Relaxed structures: amorphous Ti0.5Zr0.5O1.45N0.36 on 4H-SiC

The learned potential PET-MAD made the insulator by melting and quenching. DFT then relaxed each cell, the stacks only partly.

A periodic stack with two interfaces, and hydrogen caps where the channel is cut (C120H24N14O59Si120Ti17Zr17), relaxed in r2SCAN:
371
Lattice="9.2284 5.328 0 -9.2284 5.328 0 0 0 43.5321" pbc="T T T"
Si -1.554 2.675 0.02
Si 1.55 2.662 0.03
Si -6.141 5.343 0.014
Si 6.163 5.344 0
Si -3.079 5.377 0.04
Si 0.054 5.356 0.037
Si -4.591 2.71 0.072
C -0.007 1.774 0.589
C 3.093 1.788 0.622
C -7.684 4.436 0.573
C 1.555 4.441 0.649
C 4.63 4.439 0.589
C 7.686 4.45 0.631
C -1.522 4.466 0.604
C -3.06 7.131 0.632
C 0.019 7.139 0.572
C 3.103 7.102 0.615
C -3.07 1.784 0.651
C -4.599 4.477 0.666
Si -0.004 1.771 2.503
Si -4.612 4.449 2.535
Si -1.536 4.444 2.515
Si 1.543 4.44 2.524
Si 4.618 4.438 2.501
Si 7.688 4.439 2.512
Si -6.146 7.106 2.513
Si -3.073 7.111 2.517
Si 0.004 7.115 2.492
Si 3.079 7.101 2.506
Si 6.154 7.101 2.529
Si 1.537 9.762 2.49
C -1.538 0.888 3.142
C 1.538 0.888 3.142
C -6.152 3.552 3.142
C -3.076 3.552 3.142
C 0 3.552 3.142
C 3.076 3.552 3.142
C 6.152 3.552 3.142
C -4.614 6.216 3.142
C -1.538 6.216 3.142
C 1.538 6.216 3.142
C 4.614 6.216 3.142
C 0 8.88 3.142
Si -1.538 0.888 5.036
Si 1.538 0.888 5.036
Si -6.152 3.552 5.036
Si -3.076 3.552 5.036
Si 0 3.552 5.036
Si 3.076 3.552 5.036
Si 6.152 3.552 5.036
Si -4.614 6.216 5.036
Si -1.538 6.216 5.036
Si 1.538 6.216 5.036
Si 4.614 6.216 5.036
Si 0 8.88 5.036
C -3.076 1.776 5.666
C 0 1.776 5.666
C 3.076 1.776 5.666
C -7.69 4.44 5.666
C -4.614 4.44 5.666
C -1.538 4.44 5.666
C 1.538 4.44 5.666
C 4.614 4.44 5.666
C 7.69 4.44 5.666
C -3.076 7.104 5.666
C 0 7.104 5.666
C 3.076 7.104 5.666
Si -3.076 1.776 7.554
Si 0 1.776 7.554
Si 3.076 1.776 7.554
Si -7.69 4.44 7.554
Si -4.614 4.44 7.554
Si -1.538 4.44 7.554
Si 1.538 4.44 7.554
Si 4.614 4.44 7.554
Si 7.69 4.44 7.554
Si -3.076 7.104 7.554
Si 0 7.104 7.554
Si 3.076 7.104 7.554
C 0 0 8.178
C -4.614 2.664 8.178
C -1.538 2.664 8.178
C 1.538 2.664 8.178
C 4.614 2.664 8.178
C -6.152 5.328 8.178
C -3.076 5.328 8.178
C 0 5.328 8.178
C 3.076 5.328 8.178
C 6.152 5.328 8.178
C -1.538 7.992 8.178
C 1.538 7.992 8.178
Si 0 0 10.071
Si -4.614 2.664 10.071
Si -1.538 2.664 10.071
Si 1.538 2.664 10.071
Si 4.614 2.664 10.071
Si -6.152 5.328 10.071
Si -3.076 5.328 10.071
Si 0 5.328 10.071
Si 3.076 5.328 10.071
Si 6.152 5.328 10.071
Si -1.538 7.992 10.071
Si 1.538 7.992 10.071
C -3.076 1.776 10.702
C 0 1.776 10.702
C 3.076 1.776 10.702
C -7.69 4.44 10.702
C -4.614 4.44 10.702
C -1.538 4.44 10.702
C 1.538 4.44 10.702
C 4.614 4.44 10.702
C 7.69 4.44 10.702
C -3.076 7.104 10.702
C 0 7.104 10.702
C 3.076 7.104 10.702
H -3.076 1.776 11.772
H 0 1.776 11.772
H 3.076 1.776 11.772
H -7.69 4.44 11.772
H -4.614 4.44 11.772
H -1.538 4.44 11.772
H 1.538 4.44 11.772
H 4.614 4.44 11.772
H 7.69 4.44 11.772
H -3.076 7.104 11.772
H 0 7.104 11.772
H 3.076 7.104 11.772
H -3.076 1.776 15.632
H 0 1.776 15.632
H 3.076 1.776 15.632
H -7.69 4.44 15.632
H -4.614 4.44 15.632
H -1.538 4.44 15.632
H 1.538 4.44 15.632
H 4.614 4.44 15.632
H 7.69 4.44 15.632
H -3.076 7.104 15.632
H 0 7.104 15.632
H 3.076 7.104 15.632
C -3.076 1.776 16.702
C 0 1.776 16.702
C 3.076 1.776 16.702
C -7.69 4.44 16.702
C -4.614 4.44 16.702
C -1.538 4.44 16.702
C 1.538 4.44 16.702
C 4.614 4.44 16.702
C 7.69 4.44 16.702
C -3.076 7.104 16.702
C 0 7.104 16.702
C 3.076 7.104 16.702
Si 0 0 17.333
Si -4.614 2.664 17.333
Si -1.538 2.664 17.333
Si 1.538 2.664 17.333
Si 4.614 2.664 17.333
Si -6.152 5.328 17.333
Si -3.076 5.328 17.333
Si 0 5.328 17.333
Si 3.076 5.328 17.333
Si 6.152 5.328 17.333
Si -1.538 7.992 17.333
Si 1.538 7.992 17.333
C 0 0 19.227
C -4.614 2.664 19.227
C -1.538 2.664 19.227
C 1.538 2.664 19.227
C 4.614 2.664 19.227
C -6.152 5.328 19.227
C -3.076 5.328 19.227
C 0 5.328 19.227
C 3.076 5.328 19.227
C 6.152 5.328 19.227
C -1.538 7.992 19.227
C 1.538 7.992 19.227
Si -3.076 1.776 19.85
Si 0 1.776 19.85
Si 3.076 1.776 19.85
Si -7.69 4.44 19.85
Si -4.614 4.44 19.85
Si -1.538 4.44 19.85
Si 1.538 4.44 19.85
Si 4.614 4.44 19.85
Si 7.69 4.44 19.85
Si -3.076 7.104 19.85
Si 0 7.104 19.85
Si 3.076 7.104 19.85
C -3.076 1.776 21.738
C 0 1.776 21.738
C 3.076 1.776 21.738
C -7.69 4.44 21.738
C -4.614 4.44 21.738
C -1.538 4.44 21.738
C 1.538 4.44 21.738
C 4.614 4.44 21.738
C 7.69 4.44 21.738
C -3.076 7.104 21.738
C 0 7.104 21.738
C 3.076 7.104 21.738
Si -1.538 0.888 22.368
Si 1.538 0.888 22.368
Si -6.152 3.552 22.368
Si -3.076 3.552 22.368
Si 0 3.552 22.368
Si 3.076 3.552 22.368
Si 6.152 3.552 22.368
Si -4.614 6.216 22.368
Si -1.538 6.216 22.368
Si 1.538 6.216 22.368
Si 4.614 6.216 22.368
Si 0 8.88 22.368
C -1.538 0.888 24.262
C 1.538 0.888 24.262
C -6.152 3.552 24.262
C -3.076 3.552 24.262
C 0 3.552 24.262
C 3.076 3.552 24.262
C 6.152 3.552 24.262
C -4.614 6.216 24.262
C -1.538 6.216 24.262
C 1.538 6.216 24.262
C 4.614 6.216 24.262
C 0 8.88 24.262
Si -0.006 1.771 24.881
Si -4.623 4.436 24.91
Si -1.541 4.44 24.901
Si 1.539 4.446 24.865
Si 4.615 4.429 24.897
Si -6.147 7.097 24.878
Si -3.074 7.098 24.909
Si -0.004 7.099 24.91
Si 3.072 7.105 24.904
Si 6.149 7.099 24.892
Si -1.538 9.766 24.896
Si 1.535 9.767 24.909
C 1.538 4.442 26.742
C -6.155 7.085 26.746
C -0.014 1.774 26.765
C -4.642 4.42 26.824
C -1.551 4.42 26.815
C 4.604 4.402 26.804
C 7.678 4.434 26.77
C -3.075 7.073 26.795
C -0.014 7.077 26.799
C 3.061 7.094 26.803
C 6.133 7.085 26.78
C 1.524 9.763 26.8
Si 1.543 2.656 27.277
Si -1.557 2.634 27.4
Si -6.186 5.332 27.421
Si -3.096 5.306 27.419
Si -0.004 5.307 27.398
Si 3.077 5.316 27.355
Si 6.136 5.301 27.377
Si 9.21 5.325 27.42
Si 4.592 7.96 27.441
Si -4.62 7.927 27.463
Si -1.544 7.982 27.456
Si 1.507 7.983 27.48
O 1.589 2.735 28.928
O 3.035 5.281 29.047
O -1.648 2.56 29.05
O 0.121 5.109 29.065
O -3.187 5.173 29.082
O 6.087 5.289 29.062
O -6.214 5.517 29.088
O 4.619 7.858 29.092
N -1.559 8.154 29.144
N -0.073 0.093 29.152
N -4.559 7.753 29.163
N 1.384 8.048 29.159
Ti 1.533 4.426 29.952
Ti 0.055 8.741 30.105
Ti 7.57 6.049 30.176
Ti -4.682 6.073 30.295
Zr -3.17 8.723 30.327
Zr 1.452 1.123 30.386
Zr -2.882 3.615 30.49
Zr 4.065 6.497 30.609
O 5.974 7.052 31.141
O 1.395 3.151 31.292
O -0.39 1.547 31.422
N -4.416 4.497 31.385
N 7.536 4.63 31.364
O 2.035 5.566 31.439
O -3.2 6.997 31.449
O 4.477 4.545 31.467
O -6.06 6.457 31.554
N -0.229 7.252 31.648
N 1.146 9.913 31.584
O 3.062 7.838 31.763
O -1.368 4.396 31.871
Ti -1.688 6.279 32.227
Ti 1.425 7.036 32.367
Zr -6.168 4.518 32.561
Ti 8.832 5.17 32.626
Zr 0.015 3.054 32.907
Ti 3.533 4.116 33.07
O 1.914 3.217 33.811
O 3.574 5.731 33.825
O -7.696 5.759 33.945
N -0.88 1.496 33.953
O -1.705 6.448 34.045
O 0.935 6.446 34.121
O -0.581 9.354 34.051
N 4.457 3.082 34.34
O -5.131 5.399 34.324
O 2.796 8.478 34.32
O -0.772 4.078 34.711
Zr -6.342 6.981 34.91
O -3.731 2.89 35.221
Ti -0.527 5.818 35.251
Zr 2.631 6.568 35.38
Zr -1.776 2.439 35.476
Ti -5.154 3.947 35.527
Zr 0.268 10.335 35.48
Ti 4.837 3.649 36.091
O 1.214 5.484 36.424
O 3.713 5.096 36.517
O -7.037 5.537 36.501
O -0.989 0.853 36.673
O 0.834 2.922 36.807
O 3.116 8.027 36.809
N 0.27 8.644 36.759
O -2.713 8.793 36.813
N 3.559 2.516 36.896
O -1.538 6.154 36.857
O -4.493 5.038 36.995
Ti 2.17 4.069 37.315
O -1.784 3.279 37.487
Ti 1.704 8.559 37.95
Zr -2.81 4.964 38.007
Zr -1.327 8.011 37.952
Ti -5.993 6.231 38.06
Zr -0.291 1.931 38.263
O 1.229 7.123 38.896
N 1.772 1.745 39.048
O -6.468 4.445 39.015
O 2.346 4.58 39.177
O -0.206 9.265 39.316
N -4.457 6.179 39.418
O -1.766 6.147 39.5
O 7.542 6.222 39.606
O -2.706 8.678 39.599
O -0.098 3.471 39.721
O -3.093 3.729 39.769
O 4.119 7.198 39.789
Ti 1.693 3.122 40.214
Zr 2.394 6.482 40.434
Zr -5.102 4.406 40.479
Zr 5.994 7.07 40.612
Ti -3.324 7.261 40.586
Ti -1.29 9.781 40.604
Zr -1.38 4.618 40.842
O 1.771 7.833 41.813
O -1.665 8.124 41.835
O 1.569 2.62 41.942
O -1.732 2.785 41.896
O 3.028 5.231 41.885
O -6.048 5.291 41.924
O 0.107 5.35 41.91
O -3.044 5.487 41.885
O 6.216 5.465 41.869
O -4.491 7.917 41.853
O -0.164 10.508 41.873
O -4.469 2.867 41.978
Si 1.592 7.983 43.445
Si 3.088 5.311 43.517
Si -4.596 7.992 43.501
Si -1.54 8.027 43.486
Si -0.012 10.638 43.498
